Relaxed crystal structures

Bi4Si3O12 (I-43m), no spin, relaxed in r2SCAN:
{"group": "I-43m", "cell": {"a": 7.976}, "sites": [["Bi", "8c", 0.2943, 0.2943, 0.2943], ["Si", "6b", 0, 0.5, 0.5], ["O", "24g", 0.109, 0.109, 0.3653]]}

Bi4Si3O12 (P-43m), no spin, relaxed in r2SCAN:
{"group": "P-43m", "cell": {"a": 7.998}, "sites": [["Bi", "4e", 0.2789, 0.2789, 0.2789], ["Si", "3d", 0.5, 0, 0], ["O", "12i", 0.1158, 0.1158, 0.3816]]}

Bi2Si2O7 (P21/m), relaxed in r2SCAN:
{"group": "P2_1/m", "cell": {"a": 5.144, "b": 8.437, "c": 7.456, "beta": 108.53}, "sites": [["Bi", "4f", 0.7573, 0.5038, 0.2457], ["Si", "2e", 0.2253, 0.25, 0.1413], ["Si", "2e", 0.6387, 0.25, 0.5757], ["O", "4f", 0.2795, 0.4088, 0.0351], ["O", "2e", 0.9332, 0.25, 0.178], ["O", "2e", 0.4773, 0.25, 0.3448], ["O", "4f", 0.8199, 0.4112, 0.6136], ["O", "2e", 0.4133, 0.25, 0.6876]]}

Bi2Si2O7 (P-1), relaxed in r2SCAN:
{"group": "P-1", "cell": {"a": 6.902, "b": 6.848, "c": 6.937, "alpha": 81.43, "beta": 82.38, "gamma": 92.55}, "sites": [["Bi", "2i", 1.0588, 0.6304, 0.2183], ["Bi", "2i", 0.5898, 0.2112, 0.2888], ["Si", "2i", 0.1629, 0.1427, 0.1436], ["Si", "2i", 0.5374, 0.7159, 0.2115], ["O", "2i", 1.0484, 0.9351, 0.2371], ["O", "2i", 1.0048, 0.3061, 0.0776], ["O", "2i", 0.2856, 0.2439, 0.2916], ["O", "2i", 0.6863, 0.8786, 0.0554], ["O", "2i", 0.4548, 0.833, 0.3883], ["O", "2i", 0.6585, 0.5278, 0.2848], ["O", "2i", 0.3609, 0.6616, 0.0887]]}

Bi2Si2O7 (P-1), no spin, relaxed in r2SCAN:
{"group": "P-1", "cell": {"a": 7.004, "b": 6.984, "c": 6.751, "alpha": 114.9, "beta": 88.58, "gamma": 94.38}, "sites": [["Bi", "2i", 0.1382, 0.7768, 0.3257], ["Bi", "2i", 0.6626, 0.376, 0.2438], ["Si", "2i", 0.1289, 0.247, 0.2291], ["Si", "2i", 0.6383, 0.8459, 0.1914], ["O", "2i", 0.0728, 0.095, 0.3519], ["O", "2i", -0.058, 0.2969, 0.1234], ["O", "2i", 0.2287, 0.4739, 0.4019], ["O", "2i", 0.7169, 0.8625, -0.0347], ["O", "2i", 0.6666, 0.0819, 0.3877], ["O", "2i", 0.7553, 0.6724, 0.2275], ["O", "2i", 0.4129, 0.7628, 0.1379]]}

Bi2Si2O7 (P-1), relaxed in r2SCAN:
{"group": "P-1", "cell": {"a": 7.004, "b": 6.984, "c": 6.75, "alpha": 114.9, "beta": 88.57, "gamma": 94.41}, "sites": [["Bi", "2i", 0.1382, 0.7767, 0.3259], ["Bi", "2i", 0.6627, 0.376, 0.2437], ["Si", "2i", 0.1288, 0.247, 0.2291], ["Si", "2i", 0.6383, 0.8459, 0.1914], ["O", "2i", 0.0726, 0.0949, 0.3518], ["O", "2i", 0.942, 0.2969, 0.1234], ["O", "2i", 0.2286, 0.474, 0.4019], ["O", "2i", 0.7168, 0.8624, 0.9651], ["O", "2i", 0.6666, 0.0819, 0.3876], ["O", "2i", 0.7554, 0.6726, 0.2278], ["O", "2i", 0.4129, 0.7627, 0.1379]]}

Bi2Si2O7 (P-421m), no spin, relaxed in r2SCAN:
{"group": "P-42_1m", "cell": {"a": 8.029, "c": 5.175}, "sites": [["Bi", "4e", 0.3069, 0.1931, 0.4864], ["Si", "4e", 0.1435, 0.3565, 0.9113], ["O", "2c", 0.5, 0, 0.1104], ["O", "4e", 0.1693, 0.3307, 0.2175], ["O", "8f", 0.0798, 0.1974, 0.7406]]}
